Relaxed surfaces of MnPd3Zn12 (P4/mmm)

Miller indices refer to the conventional cell with roughly a = 3.8 Å, c = 15.1 Å. A slab's termination, or an adsorbate's site, needn't be the most stable one. Unless it was free, the lattice is the bulk crystal's, which may come from another functional.

A (114) slab (5 Mn, 15 Pd and 60 Zn atoms, net moment 15.7 μB), relaxed in PBEsol:
80
Lattice="5.3666 0 0 0 18.4617 0 0 0 23.1026" pbc="T T F"
Zn 1.353 0.76 7.005
Zn 4.014 0.76 7.005
Zn 2.683 3.058 7.027
Zn 1.342 5.37 7.026
Zn 4.025 5.37 7.026
Zn 0 7.666 7.05
Zn 2.683 12.263 7.02
Zn 1.344 9.982 7.058
Zn 4.023 9.982 7.058
Zn 1.359 14.58 7.092
Zn 4.008 14.58 7.092
Zn 0 16.948 7.116
Mn 2.683 16.904 7.212
Pd 0 3.07 7.306
Pd 2.683 7.681 7.326
Pd 0 12.288 7.372
Zn 0 1.475 9.343
Mn 0 15.345 9.317
Zn 1.338 17.628 9.327
Zn 4.029 17.628 9.327
Pd 2.683 1.461 9.373
Zn 1.362 3.795 9.363
Zn 4.005 3.795 9.363
Pd 0 6.091 9.359
Zn 2.683 6.101 9.37
Zn 1.33 8.43 9.387
Zn 4.036 8.43 9.387
Zn 0 10.7 9.382
Pd 2.683 10.766 9.416
Zn 1.36 13.072 9.41
Zn 4.007 13.072 9.41
Zn 2.683 15.345 9.36
Zn 1.328 2.23 11.545
Zn 4.038 2.23 11.545
Zn 1.344 16.044 11.508
Zn 4.022 16.044 11.508
Pd 0 18.341 11.514
Zn 2.683 18.397 11.541
Zn 0 4.551 11.551
Pd 2.683 4.551 11.551
Zn 1.328 6.872 11.557
Zn 4.038 6.872 11.557
Pd 0 9.223 11.588
Zn 2.683 9.166 11.562
Zn 1.344 11.519 11.595
Zn 4.022 11.519 11.595
Zn 0 13.782 11.551
Mn 2.683 13.782 11.551
Zn 1.33 0.672 13.715
Zn 4.036 0.672 13.715
Pd 0 3.011 13.743
Zn 2.683 3.001 13.733
Zn 1.362 5.307 13.739
Zn 4.005 5.307 13.739
Pd 2.683 7.641 13.729
Zn 2.683 12.218 13.742
Zn 1.36 14.491 13.693
Zn 4.007 14.491 13.693
Pd 2.683 16.797 13.687
Zn 0 16.864 13.72
Zn 0 7.627 13.759
Zn 1.338 9.936 13.776
Zn 4.029 9.936 13.776
Mn 0 12.219 13.786
Pd 0 15.276 15.731
Pd 2.683 1.421 15.776
Pd 0 6.031 15.796
Mn 2.683 10.659 15.89
Zn 0 10.616 15.987
Zn 1.359 12.984 16.01
Zn 4.008 12.984 16.01
Zn 1.344 17.581 16.045
Zn 4.023 17.581 16.045
Zn 0 1.435 16.053
Zn 1.342 3.732 16.077
Zn 4.025 3.732 16.077
Zn 2.683 6.044 16.076
Zn 1.353 8.342 16.097
Zn 4.014 8.342 16.097
Zn 2.683 15.301 16.083

A (113) slab (5 Mn, 15 Pd and 60 Zn atoms, net moment 15.3 μB), relaxed in PBEsol with the first 32 atoms held:
80
Lattice="5.3666 0 0 2.6833 17.0421 0 0 0 25.8201" pbc="T T F"
Mn 2.683 11.972 10.688
Zn 5.367 11.972 10.688
Zn 4.025 9.741 11.014
Zn 6.708 9.741 11.014
Zn 2.683 7.396 11.279
Pd 5.367 7.463 11.315
Zn 1.342 5.126 11.585
Zn 4.025 5.126 11.585
Pd 2.683 2.818 11.87
Zn 5.367 2.818 11.87
Zn 1.342 0.509 12.155
Zn 4.025 0.509 12.155
Pd 2.683 15.214 12.425
Zn 5.367 15.282 12.461
Zn 4.025 12.936 12.726
Zn 6.708 12.936 12.726
Zn 2.683 10.705 13.053
Mn 5.367 10.705 13.053
Zn 1.342 8.473 13.379
Zn 4.025 8.473 13.379
Zn 5.367 6.128 13.644
Pd 2.683 6.195 13.68
Zn 1.342 3.858 13.95
Zn 4.025 3.858 13.95
Zn 2.683 1.55 14.235
Pd 5.367 1.55 14.235
Zn 4.025 16.284 14.52
Zn 6.708 16.284 14.52
Pd 5.367 13.947 14.79
Zn 2.683 14.014 14.826
Zn 4.025 11.669 15.091
Zn 6.708 11.669 15.091
Zn 1.34 2.862 7.235
Zn 4.027 2.862 7.235
Zn 5.367 5.099 7.169
Pd 2.683 5.063 7.353
Zn 2.683 0.639 7.597
Pd 5.367 0.706 7.851
Zn 4.03 15.449 7.851
Zn 6.703 15.449 7.851
Zn 2.683 13.25 8.253
Mn 5.367 13.241 8.367
Zn 4.036 10.972 8.531
Zn 6.697 10.972 8.531
Zn 5.367 8.722 8.751
Zn 1.337 6.494 9.055
Zn 4.029 6.494 9.055
Pd 2.683 8.76 9.059
Zn 2.683 4.07 9.586
Pd 5.367 4.102 9.593
Zn 1.349 1.787 9.781
Zn 4.017 1.787 9.781
Zn 2.683 16.508 10.09
Pd 5.367 16.517 10.108
Zn 4.025 14.227 10.363
Zn 6.708 14.227 10.363
Zn 5.367 9.446 15.412
Mn 2.683 9.43 15.468
Zn 1.333 7.187 15.751
Zn 4.033 7.187 15.751
Zn 2.683 4.933 15.996
Pd 5.367 4.886 16.039
Zn 1.344 2.589 16.233
Zn 4.023 2.589 16.233
Pd 2.683 0.203 16.659
Zn 5.367 0.176 16.714
Pd 2.683 12.703 17.031
Zn 4.031 14.979 17.024
Zn 6.702 14.979 17.024
Zn 5.367 12.761 17.369
Zn 4.04 10.498 17.58
Zn 6.693 10.498 17.58
Mn 5.367 8.224 17.735
Zn 2.683 8.193 17.863
Pd 2.683 3.718 18.204
Zn 1.328 6.004 18.271
Zn 4.039 6.004 18.271
Zn 5.367 3.756 18.533
Zn 1.339 1.504 18.554
Zn 4.028 1.504 18.554

A (112) slab (5 Mn, 15 Pd and 60 Zn atoms, net moment 15.5 μB), relaxed in PBEsol with the first 36 atoms held:
80
Lattice="5.3666 0 0 0 15.951 0 0 0 28.1775" pbc="T T F"
Zn 1.342 15.401 11.54
Zn 4.025 15.401 11.54
Zn 1.342 7.507 11.569
Zn 4.025 7.507 11.569
Pd 0 5.267 12.194
Zn 2.683 5.267 12.194
Zn 0 13.243 12.194
Mn 2.683 13.243 12.194
Zn 1.342 3.027 12.818
Zn 4.025 3.027 12.818
Zn 1.342 11.084 12.847
Zn 4.025 11.084 12.847
Pd 2.683 0.755 13.431
Zn 0 0.827 13.457
Zn 2.683 8.804 13.457
Pd 0 8.876 13.483
Zn 1.342 6.605 14.096
Zn 4.025 6.605 14.096
Zn 1.342 14.498 14.067
Zn 4.025 14.498 14.067
Zn 0 4.364 14.721
Pd 2.683 4.364 14.721
Mn 0 12.34 14.721
Zn 2.683 12.34 14.721
Zn 1.342 2.124 15.345
Zn 4.025 2.124 15.345
Zn 1.342 10.182 15.374
Zn 4.025 10.182 15.374
Zn 0 7.901 15.984
Pd 2.683 7.973 16.01
Pd 0 15.804 15.958
Zn 2.683 15.876 15.984
Zn 1.342 5.702 16.623
Zn 4.025 5.702 16.623
Zn 1.342 13.595 16.594
Zn 4.025 13.595 16.594
Zn 0 14.902 7.3
Mn 2.683 14.883 7.339
Zn 1.364 12.651 7.713
Zn 4.003 12.651 7.713
Zn 2.683 10.449 8.271
Pd 0 10.577 8.595
Zn 1.343 8.3 8.909
Zn 4.024 8.3 8.909
Zn 1.362 0.454 8.991
Zn 4.005 0.454 8.991
Zn 0 6.119 9.538
Mn 0 14.074 9.688
Zn 2.683 14.074 9.741
Pd 2.683 6.191 9.793
Zn 1.325 3.939 10.157
Zn 4.041 3.939 10.157
Zn 1.354 11.92 10.338
Zn 4.013 11.92 10.338
Zn 2.683 1.795 10.826
Pd 0 1.712 10.87
Zn 0 9.653 10.964
Pd 2.683 9.746 10.971
Pd 0 3.486 17.243
Zn 2.683 3.507 17.219
Zn 0 11.372 17.349
Mn 2.683 11.402 17.278
Zn 1.329 1.272 17.86
Zn 4.038 1.272 17.86
Zn 1.359 9.264 18.075
Zn 4.007 9.264 18.075
Pd 0 7.001 18.405
Zn 0 15.015 18.403
Pd 2.683 15.007 18.376
Zn 2.683 7.058 18.667
Zn 1.376 12.59 19.201
Zn 3.991 12.59 19.201
Zn 1.34 4.877 19.284
Zn 4.026 4.877 19.284
Pd 2.683 2.602 19.62
Zn 0 2.692 19.889
Zn 1.347 0.498 20.497
Zn 4.02 0.498 20.497
Pd 0 14.221 20.689
Zn 2.683 14.181 20.888

A (001) slab (1 Mn, 3 Pd and 12 Zn atoms, net moment 2.8 μB), relaxed in PBEsol with the first 8 atoms held:
16
Lattice="3.7947 0 0 0 3.7947 0 0 0 27.4447" pbc="T T F"
Mn 0 0 10.895
Zn 1.897 1.897 10.895
Zn 1.897 0 12.707
Zn 0 1.897 12.707
Pd 0 0 14.573
Zn 1.897 1.897 14.649
Zn 1.897 0 16.505
Zn 0 1.897 16.505
Zn 1.897 1.897 7.059
Pd 0 0 7.342
Zn 1.897 0 9.078
Zn 0 1.897 9.078
Pd 0 0 18.405
Zn 1.897 1.897 18.395
Zn 1.897 0 20.314
Zn 0 1.897 20.314
